Relaxed structures from a DFT study of the fcc Cu(111) / 4 atomic planes of hcp Ti(0001) / hcp Ru(0001) junction

They can include metastable forms and reference structures, such as a clean host or a free molecule. Learned potentials proposed many of the starting structures, and made any amorphous part.

The stack (Cu94Ru80Ti52), relaxed in r2SCAN under constraints:
226
Lattice="10.8416 0 0 -5.4208 9.3891 0 0 0 42" pbc="T T F"
Cu 9.415 0.165 6.5
Cu 5.135 0.659 6.5
Cu 0.856 1.153 6.5
Cu 7.418 1.647 6.5
Cu 3.138 2.141 6.5
Cu -1.141 2.636 6.5
Cu 5.421 3.13 6.5
Cu 1.141 3.624 6.5
Cu 7.703 4.118 6.5
Cu 3.424 4.612 6.5
Cu -0.856 5.106 6.5
Cu 5.706 5.6 6.5
Cu 1.427 6.095 6.5
Cu -2.853 6.589 6.5
Cu 3.709 7.083 6.5
Cu -0.571 7.577 6.5
Cu 5.991 8.071 6.5
Cu 1.712 8.565 6.5
Cu -2.568 9.06 6.5
Cu 7.989 0.329 8.588
Cu 3.709 0.824 8.588
Cu -0.571 1.318 8.588
Cu 5.991 1.812 8.588
Cu 1.712 2.306 8.588
Cu 8.274 2.8 8.588
Cu 3.994 3.294 8.588
Cu -0.285 3.789 8.588
Cu 6.277 4.283 8.588
Cu 1.997 4.777 8.588
Cu -2.282 5.271 8.588
Cu 4.28 5.765 8.588
Cu 0 6.259 8.588
Cu 6.562 6.754 8.588
Cu 2.282 7.248 8.588
Cu -1.997 7.742 8.588
Cu 4.565 8.236 8.588
Cu 0.285 8.73 8.588
Cu -3.994 9.224 8.588
Cu 8.854 1.479 10.639
Cu 6.846 2.961 10.643
Cu -1.71 3.96 10.642
Cu 6.565 0.484 10.657
Cu 2.29 0.985 10.673
Cu 4.562 1.968 10.657
Cu 0.299 2.474 10.656
Cu 2.573 3.457 10.68
Cu 4.844 4.447 10.669
Cu 0.58 4.949 10.668
Cu 7.129 5.441 10.66
Cu 2.858 5.929 10.692
Cu -1.426 6.433 10.658
Cu 5.141 6.918 10.68
Cu 0.86 7.411 10.681
Cu -3.418 7.909 10.675
Cu 3.148 8.391 10.666
Cu -1.14 8.892 10.675
Cu -5.405 9.386 10.655
Cu 9.47 0.172 12.708
Cu 7.458 1.653 12.7
Cu -1.146 2.661 12.694
Cu 5.416 3.091 12.717
Cu 7.705 4.095 12.705
Cu -0.869 5.142 12.717
Cu 5.157 0.643 12.755
Cu 0.88 1.169 12.751
Cu 3.141 2.126 12.779
Cu 1.129 3.652 12.763
Cu 3.415 4.596 12.799
Cu 5.71 5.567 12.766
Cu 1.437 6.123 12.8
Cu -2.855 6.592 12.759
Cu 3.75 7.074 12.796
Cu -0.564 7.594 12.781
Cu 6.026 8.073 12.775
Cu 1.762 8.574 12.76
Cu -2.552 9.06 12.798
Cu 8.182 0.444 14.776
Cu -0.541 1.51 14.771
Cu 6.165 1.69 14.783
Cu -0.467 3.877 14.779
Cu 6.305 4.062 14.787
Cu -2.447 5.192 14.792
Cu 3.806 0.759 14.917
Cu 1.702 2.414 14.878
Cu 4.039 3.179 14.892
Cu 1.934 4.83 14.932
Cu 4.295 5.66 14.927
Cu -0.09 6.278 14.889
Cu 6.496 6.69 14.879
Cu 2.403 7.288 14.927
Cu -2.062 7.705 14.92
Cu 4.665 8.327 14.88
Cu 0.415 8.682 14.876
Cu -3.959 9.325 14.915
Ti 8.301 2.813 16.591
Ti 10.388 0.601 17.064
Ti 2.488 1.366 17.098
Ti 5.351 2.134 17.073
Ti 0.415 3.567 17.057
Ti 3.274 4.279 17.105
Ti 6.193 4.996 17.064
Ti -1.649 5.72 17.077
Ti 1.241 6.449 17.104
Ti 4.144 7.111 17.095
Ti -3.782 7.891 17.096
Ti -0.876 8.589 17.097
Ti 2.05 9.274 17.066
Ti -0.955 2.369 19.142
Ti 7.13 1.676 19.154
Ti 7.908 4.412 19.155
Ti 1.218 0.185 19.285
Ti 4.162 0.886 19.286
Ti 2.035 3.044 19.278
Ti 4.941 3.79 19.295
Ti 0.004 5.244 19.298
Ti 2.881 5.956 19.306
Ti 5.832 6.657 19.278
Ti -2.127 7.385 19.283
Ti 0.792 8.128 19.298
Ti 3.728 8.805 19.276
Ti 10.362 0.669 21.539
Ti 8.318 2.812 21.544
Ti 2.491 1.412 21.571
Ti 5.404 2.08 21.589
Ti 0.362 3.463 21.55
Ti 3.275 4.279 21.595
Ti 6.251 4.995 21.595
Ti -1.708 5.689 21.567
Ti 1.229 6.447 21.616
Ti 4.195 7.153 21.574
Ti -3.776 7.865 21.574
Ti -0.912 8.614 21.586
Ti 2.033 9.33 21.574
Ti 1.214 0.175 23.799
Ti 0.014 5.053 23.839
Ti 3.644 8.893 23.834
Ti 4.053 0.953 23.893
Ti 6.995 1.656 23.868
Ti -0.874 2.237 23.871
Ti 2.135 3.117 23.863
Ti 5.019 3.82 23.868
Ti 7.904 4.433 23.862
Ti 3.021 6.073 23.868
Ti 5.887 6.695 23.9
Ti -2.127 7.27 23.855
Ti 0.631 8.189 23.866
Ru -1.561 3.355 25.941
Ru -0.162 0.917 25.975
Ru 2.499 0.923 25.974
Ru 5.315 0.91 25.958
Ru 8.013 0.921 25.96
Ru 3.849 3.226 25.965
Ru 1.096 3.273 25.991
Ru 6.589 3.286 25.994
Ru 2.439 5.547 26.043
Ru 5.174 5.579 25.962
Ru -2.935 5.694 25.972
Ru -0.226 5.73 26.04
Ru 3.912 7.923 25.991
Ru -4.252 8.013 25.973
Ru -1.514 8.045 26.002
Ru 1.269 7.943 26.067
Ru 1.165 1.717 28.143
Ru 3.893 1.699 28.134
Ru 6.608 1.718 28.132
Ru 9.305 1.738 28.129
Ru 5.223 4.046 28.129
Ru 7.934 4.08 28.128
Ru 6.563 6.408 28.134
Ru -2.897 8.759 28.147
Ru 5.229 8.755 28.144
Ru 2.52 4.035 28.166
Ru -0.206 4.081 28.157
Ru -1.566 6.425 28.167
Ru 1.162 6.406 28.185
Ru 3.868 6.389 28.159
Ru -0.167 8.763 28.164
Ru 2.545 8.769 28.171
Ru -0.19 0.937 30.256
Ru 2.523 0.935 30.257
Ru 5.24 0.94 30.255
Ru 7.952 0.943 30.259
Ru -1.552 3.284 30.253
Ru 1.157 3.276 30.26
Ru 3.879 3.27 30.259
Ru 6.588 3.283 30.258
Ru -2.912 5.633 30.258
Ru -0.201 5.631 30.272
Ru 2.523 5.616 30.27
Ru 5.232 5.62 30.255
Ru -4.256 7.975 30.256
Ru -1.545 7.985 30.263
Ru 1.175 7.981 30.274
Ru 3.885 7.971 30.262
Ru 1.166 1.716 32.386
Ru 3.876 1.716 32.386
Ru 6.587 1.716 32.386
Ru 9.297 1.716 32.386
Ru -0.189 4.064 32.386
Ru 2.521 4.064 32.386
Ru 5.232 4.064 32.386
Ru 7.942 4.064 32.386
Ru -1.544 6.411 32.386
Ru 1.166 6.411 32.386
Ru 3.876 6.411 32.386
Ru 6.587 6.411 32.386
Ru -2.9 8.758 32.386
Ru -0.189 8.758 32.386
Ru 2.521 8.758 32.386
Ru 5.232 8.758 32.386
Ru -0.189 0.934 34.515
Ru 2.521 0.934 34.515
Ru 5.232 0.934 34.515
Ru 7.942 0.934 34.515
Ru -1.544 3.281 34.515
Ru 1.166 3.281 34.515
Ru 3.876 3.281 34.515
Ru 6.587 3.281 34.515
Ru -2.9 5.628 34.515
Ru -0.189 5.628 34.515
Ru 2.521 5.628 34.515
Ru 5.232 5.628 34.515
Ru -4.255 7.976 34.515
Ru -1.544 7.976 34.515
Ru 1.166 7.976 34.515
Ru 3.876 7.976 34.515

The stack (Cu93Ru80Ti52), relaxed in r2SCAN under constraints:
225
Lattice="10.8416 0 0 -5.4208 9.3891 0 0 0 42" pbc="T T F"
Cu 9.415 0.165 6.5
Cu 5.135 0.659 6.5
Cu 0.856 1.153 6.5
Cu 7.418 1.647 6.5
Cu 3.138 2.141 6.5
Cu -1.141 2.636 6.5
Cu 5.421 3.13 6.5
Cu 1.141 3.624 6.5
Cu 7.703 4.118 6.5
Cu 3.424 4.612 6.5
Cu -0.856 5.106 6.5
Cu 5.706 5.6 6.5
Cu 1.427 6.095 6.5
Cu -2.853 6.589 6.5
Cu 3.709 7.083 6.5
Cu -0.571 7.577 6.5
Cu 5.991 8.071 6.5
Cu 1.712 8.565 6.5
Cu -2.568 9.06 6.5
Cu 7.989 0.329 8.588
Cu 3.709 0.824 8.588
Cu -0.571 1.318 8.588
Cu 5.991 1.812 8.588
Cu 1.712 2.306 8.588
Cu 8.274 2.8 8.588
Cu 3.994 3.294 8.588
Cu -0.285 3.789 8.588
Cu 6.277 4.283 8.588
Cu 1.997 4.777 8.588
Cu -2.282 5.271 8.588
Cu 4.28 5.765 8.588
Cu 0 6.259 8.588
Cu 6.562 6.754 8.588
Cu 2.282 7.248 8.588
Cu -1.997 7.742 8.588
Cu 4.565 8.236 8.588
Cu 0.285 8.73 8.588
Cu -3.994 9.224 8.588
Cu 0.291 2.469 10.615
Cu 2.586 3.466 10.65
Cu -1.722 3.959 10.648
Cu 5.426 9.372 10.648
Cu 6.563 0.491 10.672
Cu 2.296 0.986 10.652
Cu 8.844 1.474 10.651
Cu 4.569 1.975 10.678
Cu 6.841 2.958 10.67
Cu 4.858 4.45 10.68
Cu 0.571 4.948 10.651
Cu 7.134 5.436 10.679
Cu 2.859 5.94 10.672
Cu -1.422 6.424 10.676
Cu 5.142 6.915 10.68
Cu 0.86 7.414 10.672
Cu -3.409 7.9 10.671
Cu 3.142 8.4 10.677
Cu -1.134 8.892 10.673
Cu 0.858 1.165 12.667
Cu -1.111 2.639 12.668
Cu 1.15 3.609 12.668
Cu 9.464 0.183 12.762
Cu 5.157 0.661 12.778
Cu 7.447 1.625 12.76
Cu 3.117 2.162 12.765
Cu 5.394 3.12 12.791
Cu 7.693 4.072 12.757
Cu 3.41 4.653 12.76
Cu -0.845 5.067 12.758
Cu 5.719 5.599 12.787
Cu 1.414 6.091 12.76
Cu -2.813 6.558 12.79
Cu 3.736 7.12 12.792
Cu -0.562 7.583 12.777
Cu 6.057 8.073 12.757
Cu 1.724 8.557 12.776
Cu -2.543 9.083 12.762
Cu 0.309 2.471 14.735
Cu 1.483 0.21 14.807
Cu 8.122 0.172 14.842
Cu 3.795 0.991 14.849
Cu 8.599 2.564 14.807
Cu 1.672 4.624 14.809
Cu -0.171 6.227 14.842
Cu 6.144 1.794 14.884
Cu 3.823 3.405 14.857
Cu 6.255 4.217 14.891
Cu -2.271 5.035 14.854
Cu 4.27 5.82 14.894
Cu 6.648 6.735 14.892
Cu 2.224 7.128 14.882
Cu -2.043 7.86 14.885
Cu 4.782 8.332 14.853
Cu 0.301 8.723 14.925
Ti 9.973 1.168 16.735
Ti -0.223 4.129 16.744
Ti 2.011 2.089 16.751
Ti 4.901 2.716 17.033
Ti 7.736 3.408 17.014
Ti 2.835 4.934 17.02
Ti -2.215 6.315 17.032
Ti 3.65 7.74 17.026
Ti -4.229 8.423 17.011
Ti 6.992 0.519 17.067
Ti 5.728 5.587 17.069
Ti 0.706 7.024 17.067
Ti -1.361 9.218 17.076
Ti 0.758 0.83 19.069
Ti -1.324 2.886 19.063
Ti 1.493 3.669 19.08
Ti 8.734 0.104 19.16
Ti 3.561 1.551 19.177
Ti 6.516 2.204 19.237
Ti 4.466 4.391 19.237
Ti 7.408 5.099 19.236
Ti -0.534 5.736 19.176
Ti 2.402 6.59 19.234
Ti 5.321 7.284 19.222
Ti 0.308 8.714 19.247
Ti -2.588 7.96 19.25
Ti 6.989 0.506 21.493
Ti 9.92 1.288 21.45
Ti 1.952 1.998 21.498
Ti 4.894 2.693 21.542
Ti 7.831 3.359 21.478
Ti -0.133 4.141 21.482
Ti 2.791 4.867 21.521
Ti 5.746 5.592 21.521
Ti -2.187 6.315 21.544
Ti 0.739 7.029 21.505
Ti 3.664 7.753 21.498
Ti -4.321 8.55 21.48
Ti -1.375 9.231 21.518
Ti 8.66 0.055 23.732
Ti 0.645 0.836 23.799
Ti 3.57 1.54 23.81
Ti 6.549 2.122 23.815
Ti -1.277 2.983 23.764
Ti 1.609 3.715 23.791
Ti 4.482 4.331 23.809
Ti 7.441 4.921 23.778
Ti -0.392 5.948 23.791
Ti 2.475 6.601 23.815
Ti 5.316 7.171 23.778
Ti -2.784 8.056 23.781
Ti 0.217 8.781 23.776
Ru 1.921 0.826 25.881
Ru 4.63 0.841 25.898
Ru 7.295 0.832 25.903
Ru 9.953 0.841 25.899
Ru 0.456 3.141 25.885
Ru 3.203 3.198 25.925
Ru 8.559 3.19 25.916
Ru 5.899 3.272 25.878
Ru 1.789 5.49 25.883
Ru 4.523 5.608 25.9
Ru 0.53 7.833 25.923
Ru 3.202 7.921 25.901
Ru 5.941 7.957 25.921
Ru -0.942 5.467 25.981
Ru 7.235 5.652 25.968
Ru -2.116 7.865 25.983
Ru 0.507 1.614 28.059
Ru 3.221 1.632 28.058
Ru 8.622 1.633 28.071
Ru 5.921 1.653 28.06
Ru -0.865 3.95 28.095
Ru 1.838 3.96 28.058
Ru 4.549 3.994 28.056
Ru 7.252 3.995 28.083
Ru -2.222 6.325 28.112
Ru 0.485 6.303 28.089
Ru 3.178 6.322 28.062
Ru 5.891 6.34 28.094
Ru -3.552 8.678 28.088
Ru -0.84 8.683 28.098
Ru 1.845 8.67 28.073
Ru 4.559 8.674 28.072
Ru 9.98 0.849 30.184
Ru 1.854 0.854 30.181
Ru 4.567 0.857 30.186
Ru 7.267 0.852 30.184
Ru 0.494 3.184 30.186
Ru 3.203 3.197 30.186
Ru 5.905 3.2 30.181
Ru 8.614 3.191 30.188
Ru -0.862 5.532 30.199
Ru 1.848 5.534 30.182
Ru 4.545 5.548 30.186
Ru 7.256 5.547 30.199
Ru -2.211 7.898 30.201
Ru 0.5 7.886 30.189
Ru 3.201 7.889 30.184
Ru 5.912 7.9 30.188
Ru 0.492 1.631 32.314
Ru 3.202 1.631 32.314
Ru 5.912 1.631 32.314
Ru 8.623 1.631 32.314
Ru -0.864 3.978 32.314
Ru 1.847 3.978 32.314
Ru 4.557 3.978 32.314
Ru 7.268 3.978 32.314
Ru -2.219 6.326 32.314
Ru 0.492 6.326 32.314
Ru 3.202 6.326 32.314
Ru 5.912 6.326 32.314
Ru -3.574 8.673 32.314
Ru -0.864 8.673 32.314
Ru 1.847 8.673 32.314
Ru 4.557 8.673 32.314
Ru 1.847 0.849 34.442
Ru 4.557 0.849 34.442
Ru 7.268 0.849 34.442
Ru 9.978 0.849 34.442
Ru 0.492 3.196 34.442
Ru 3.202 3.196 34.442
Ru 5.912 3.196 34.442
Ru 8.623 3.196 34.442
Ru -0.864 5.543 34.442
Ru 1.847 5.543 34.442
Ru 4.557 5.543 34.442
Ru 7.268 5.543 34.442
Ru -2.219 7.891 34.442
Ru 0.492 7.891 34.442
Ru 3.202 7.891 34.442
Ru 5.912 7.891 34.442

The stack (Cu92Ru80Ti52), relaxed in r2SCAN under constraints:
224
Lattice="10.8416 0 0 -5.4208 9.3891 0 0 0 42" pbc="T T F"
Cu 9.415 0.165 6.5
Cu 5.135 0.659 6.5
Cu 0.856 1.153 6.5
Cu 7.418 1.647 6.5
Cu 3.138 2.141 6.5
Cu -1.141 2.636 6.5
Cu 5.421 3.13 6.5
Cu 1.141 3.624 6.5
Cu 7.703 4.118 6.5
Cu 3.424 4.612 6.5
Cu -0.856 5.106 6.5
Cu 5.706 5.6 6.5
Cu 1.427 6.095 6.5
Cu -2.853 6.589 6.5
Cu 3.709 7.083 6.5
Cu -0.571 7.577 6.5
Cu 5.991 8.071 6.5
Cu 1.712 8.565 6.5
Cu -2.568 9.06 6.5
Cu 7.989 0.329 8.588
Cu 3.709 0.824 8.588
Cu -0.571 1.318 8.588
Cu 5.991 1.812 8.588
Cu 1.712 2.306 8.588
Cu 8.274 2.8 8.588
Cu 3.994 3.294 8.588
Cu -0.285 3.789 8.588
Cu 6.277 4.283 8.588
Cu 1.997 4.777 8.588
Cu -2.282 5.271 8.588
Cu 4.28 5.765 8.588
Cu 0 6.259 8.588
Cu 6.562 6.754 8.588
Cu 2.282 7.248 8.588
Cu -1.997 7.742 8.588
Cu 4.565 8.236 8.588
Cu 0.285 8.73 8.588
Cu -3.994 9.224 8.588
Cu 0.002 0 10.636
Cu 2.3 1 10.643
Cu 7.14 5.42 10.643
Cu 5.143 6.917 10.636
Cu -3.419 7.911 10.637
Cu 3.127 8.407 10.642
Cu 6.563 0.496 10.678
Cu 8.843 1.49 10.67
Cu 4.573 1.98 10.678
Cu 0.285 2.479 10.665
Cu 6.852 2.963 10.679
Cu 2.576 3.463 10.686
Cu -1.707 3.95 10.685
Cu 4.851 4.441 10.672
Cu 0.575 4.942 10.669
Cu 2.853 5.923 10.665
Cu -1.414 6.425 10.664
Cu 0.855 7.415 10.686
Cu -1.128 8.897 10.671
Cu 9.442 0.157 12.704
Cu 0.878 1.138 12.677
Cu 5.72 5.619 12.708
Cu -2.86 6.592 12.678
Cu 3.733 7.102 12.679
Cu 6.003 8.072 12.741
Cu -2.573 9.054 12.709
Cu 5.126 0.67 12.781
Cu 7.433 1.627 12.78
Cu 3.146 2.155 12.789
Cu -1.116 2.604 12.815
Cu 5.451 3.147 12.782
Cu 1.147 3.623 12.766
Cu 7.73 4.119 12.789
Cu 3.461 4.643 12.821
Cu -0.842 5.121 12.765
Cu 1.448 6.093 12.767
Cu -0.594 7.588 12.818
Cu 1.716 8.557 12.79
Cu 0.056 0.085 14.78
Cu 8.26 0.205 14.839
Cu 3.49 0.666 14.843
Cu 1.487 2.169 14.81
Cu 6.272 4.561 14.846
Cu -2.267 5.548 14.812
Cu 5.055 6.908 14.786
Cu 2.535 7.111 14.812
Cu -3.354 7.825 14.785
Cu 6.001 1.815 14.885
Cu 8.251 2.786 14.873
Cu 4.03 3.267 14.879
Cu -0.386 3.86 14.865
Cu 2.004 4.648 14.871
Cu 0.127 6.329 14.867
Cu 0.308 8.772 14.879
Ti -0.409 1.969 16.75
Ti 3.64 5.578 16.771
Ti -1.505 7.275 16.771
Ti 4.288 8.454 16.85
Ti -3.651 9.366 16.848
Ti 6.525 6.393 16.86
Ti 4.763 0.66 17.033
Ti 7.603 1.319 17.018
Ti 2.637 2.789 17.003
Ti 5.604 3.451 17.028
Ti -2.332 4.234 16.995
Ti 0.574 4.949 17.049
Ti 1.417 7.8 16.997
Ti 9.356 0.791 19.086
Ti 1.336 1.591 19.098
Ti -0.663 3.62 19.13
Ti 2.335 4.529 19.149
Ti 5.206 5.23 19.107
Ti -2.698 5.956 19.116
Ti 3.102 7.274 19.1
Ti 6.001 8.071 19.072
Ti -1.997 8.795 19.108
Ti 6.416 0.108 19.2
Ti 4.313 2.302 19.212
Ti 7.252 3.018 19.194
Ti 0.047 6.688 19.152
Ti 7.661 1.311 21.442
Ti -0.278 2.05 21.43
Ti -2.342 4.2 21.443
Ti 0.565 4.958 21.43
Ti 6.448 6.389 21.445
Ti 1.487 7.815 21.442
Ti 4.348 8.521 21.413
Ti -3.644 9.325 21.425
Ti 4.719 0.582 21.466
Ti 2.611 2.772 21.476
Ti 5.583 3.503 21.486
Ti 3.53 5.672 21.47
Ti -1.525 7.137 21.475
Ti 6.309 0.18 23.723
Ti 9.328 0.826 23.678
Ti -0.579 3.784 23.716
Ti 2.296 4.511 23.74
Ti -2.722 5.716 23.733
Ti 0.291 6.746 23.722
Ti 5.996 7.969 23.708
Ti -2.112 8.856 23.732
Ti 1.332 1.632 23.766
Ti 4.26 2.327 23.751
Ti 7.247 2.913 23.761
Ti 5.181 5.115 23.757
Ti 3.168 7.395 23.761
Ru 2.643 1.609 25.832
Ru 5.349 1.632 25.843
Ru 8.015 1.624 25.849
Ru 1.177 3.923 25.841
Ru 6.621 4.062 25.829
Ru 2.511 6.275 25.828
Ru 5.25 6.395 25.843
Ru 3.93 8.707 25.849
Ru -0.172 1.625 25.85
Ru -1.562 3.979 25.869
Ru 3.922 3.981 25.872
Ru -0.212 6.253 25.924
Ru -2.88 6.44 25.924
Ru -1.387 8.65 25.921
Ru 1.258 8.62 25.864
Ru -4.183 8.738 25.864
Ru 2.592 0.073 28.032
Ru 5.304 0.081 28.04
Ru 7.989 0.069 28.018
Ru 10.704 0.071 28.019
Ru 1.229 2.399 28.008
Ru 3.943 2.417 28.004
Ru 6.643 2.44 28.007
Ru 9.343 2.42 28.02
Ru -0.143 4.738 28.043
Ru 2.56 4.746 28.005
Ru 5.27 4.781 28.004
Ru 7.975 4.782 28.034
Ru 1.208 7.09 28.034
Ru 3.901 7.107 28.007
Ru 6.614 7.127 28.042
Ru -1.496 7.112 28.058
Ru -0.139 1.635 30.131
Ru 2.577 1.639 30.128
Ru 5.29 1.643 30.132
Ru 7.989 1.637 30.131
Ru -1.505 3.978 30.136
Ru 1.217 3.97 30.133
Ru 3.925 3.982 30.133
Ru 6.627 3.986 30.128
Ru -2.862 6.334 30.146
Ru -0.138 6.319 30.146
Ru 2.571 6.321 30.128
Ru 5.268 6.334 30.132
Ru -4.207 8.687 30.135
Ru -1.487 8.684 30.145
Ru 1.223 8.673 30.135
Ru 3.924 8.675 30.13
Ru 2.57 0.07 32.26
Ru 5.28 0.07 32.26
Ru 7.99 0.07 32.26
Ru 10.701 0.07 32.26
Ru 1.214 2.417 32.26
Ru 3.925 2.417 32.26
Ru 6.635 2.417 32.26
Ru 9.345 2.417 32.26
Ru -0.141 4.765 32.26
Ru 2.57 4.765 32.26
Ru 5.28 4.765 32.26
Ru 7.99 4.765 32.26
Ru -1.496 7.112 32.26
Ru 1.214 7.112 32.26
Ru 3.925 7.112 32.26
Ru 6.635 7.112 32.26
Ru -0.141 1.635 34.388
Ru 2.57 1.635 34.388
Ru 5.28 1.635 34.388
Ru 7.99 1.635 34.388
Ru -1.496 3.982 34.388
Ru 1.214 3.982 34.388
Ru 3.925 3.982 34.388
Ru 6.635 3.982 34.388
Ru -2.851 6.329 34.388
Ru -0.141 6.329 34.388
Ru 2.57 6.329 34.388
Ru 5.28 6.329 34.388
Ru -4.206 8.677 34.388
Ru -1.496 8.677 34.388
Ru 1.214 8.677 34.388
Ru 3.925 8.677 34.388

One of the parted halves (Cu95), relaxed in r2SCAN with the first 38 atoms held:
95
Lattice="10.8416 0 0 -5.4208 9.3891 0 0 0 42" pbc="T T F"
Cu 9.415 0.165 6.5
Cu 5.135 0.659 6.5
Cu 0.856 1.153 6.5
Cu 7.418 1.647 6.5
Cu 3.138 2.141 6.5
Cu -1.141 2.636 6.5
Cu 5.421 3.13 6.5
Cu 1.141 3.624 6.5
Cu 7.703 4.118 6.5
Cu 3.424 4.612 6.5
Cu -0.856 5.106 6.5
Cu 5.706 5.6 6.5
Cu 1.427 6.095 6.5
Cu -2.853 6.589 6.5
Cu 3.709 7.083 6.5
Cu -0.571 7.577 6.5
Cu 5.991 8.071 6.5
Cu 1.712 8.565 6.5
Cu -2.568 9.06 6.5
Cu 7.989 0.329 8.588
Cu 3.709 0.824 8.588
Cu -0.571 1.318 8.588
Cu 5.991 1.812 8.588
Cu 1.712 2.306 8.588
Cu 8.274 2.8 8.588
Cu 3.994 3.294 8.588
Cu -0.285 3.789 8.588
Cu 6.277 4.283 8.588
Cu 1.997 4.777 8.588
Cu -2.282 5.271 8.588
Cu 4.28 5.765 8.588
Cu 0 6.259 8.588
Cu 6.562 6.754 8.588
Cu 2.282 7.248 8.588
Cu -1.997 7.742 8.588
Cu 4.565 8.236 8.588
Cu 0.285 8.73 8.588
Cu -3.994 9.224 8.588
Cu 0.007 0.003 10.667
Cu 6.569 0.497 10.667
Cu 2.289 0.992 10.667
Cu 8.851 1.486 10.667
Cu 4.572 1.98 10.667
Cu 0.292 2.474 10.667
Cu 6.854 2.968 10.667
Cu 2.575 3.462 10.667
Cu -1.705 3.956 10.666
Cu 4.857 4.45 10.667
Cu 0.578 4.945 10.667
Cu 7.139 5.439 10.667
Cu 2.86 5.933 10.667
Cu -1.42 6.427 10.667
Cu 5.143 6.922 10.667
Cu 0.863 7.415 10.667
Cu -3.417 7.91 10.667
Cu 3.145 8.404 10.667
Cu -1.134 8.898 10.667
Cu 9.43 0.171 12.745
Cu 5.15 0.665 12.747
Cu 0.871 1.16 12.746
Cu 7.433 1.653 12.746
Cu 3.153 2.148 12.747
Cu -1.126 2.642 12.746
Cu 5.435 3.136 12.746
Cu 1.156 3.631 12.746
Cu 7.717 4.124 12.746
Cu 3.439 4.619 12.747
Cu -0.842 5.112 12.745
Cu 5.721 5.607 12.746
Cu 1.441 6.101 12.746
Cu -2.839 6.596 12.746
Cu 3.724 7.089 12.747
Cu -0.556 7.583 12.746
Cu 6.006 8.078 12.746
Cu 1.726 8.571 12.747
Cu -2.553 9.067 12.747
Cu 8.001 0.336 14.816
Cu 3.722 0.831 14.817
Cu -0.557 1.325 14.816
Cu 6.005 1.82 14.817
Cu 1.725 2.314 14.816
Cu 8.287 2.808 14.815
Cu 4.008 3.302 14.817
Cu -0.272 3.796 14.816
Cu 6.289 4.29 14.816
Cu 2.011 4.785 14.816
Cu -2.269 5.279 14.814
Cu 4.293 5.772 14.817
Cu 0.012 6.266 14.815
Cu 6.574 6.761 14.816
Cu 2.294 7.254 14.816
Cu -1.985 7.75 14.816
Cu 4.577 8.244 14.816
Cu 0.297 8.738 14.817
Cu -3.982 9.232 14.816
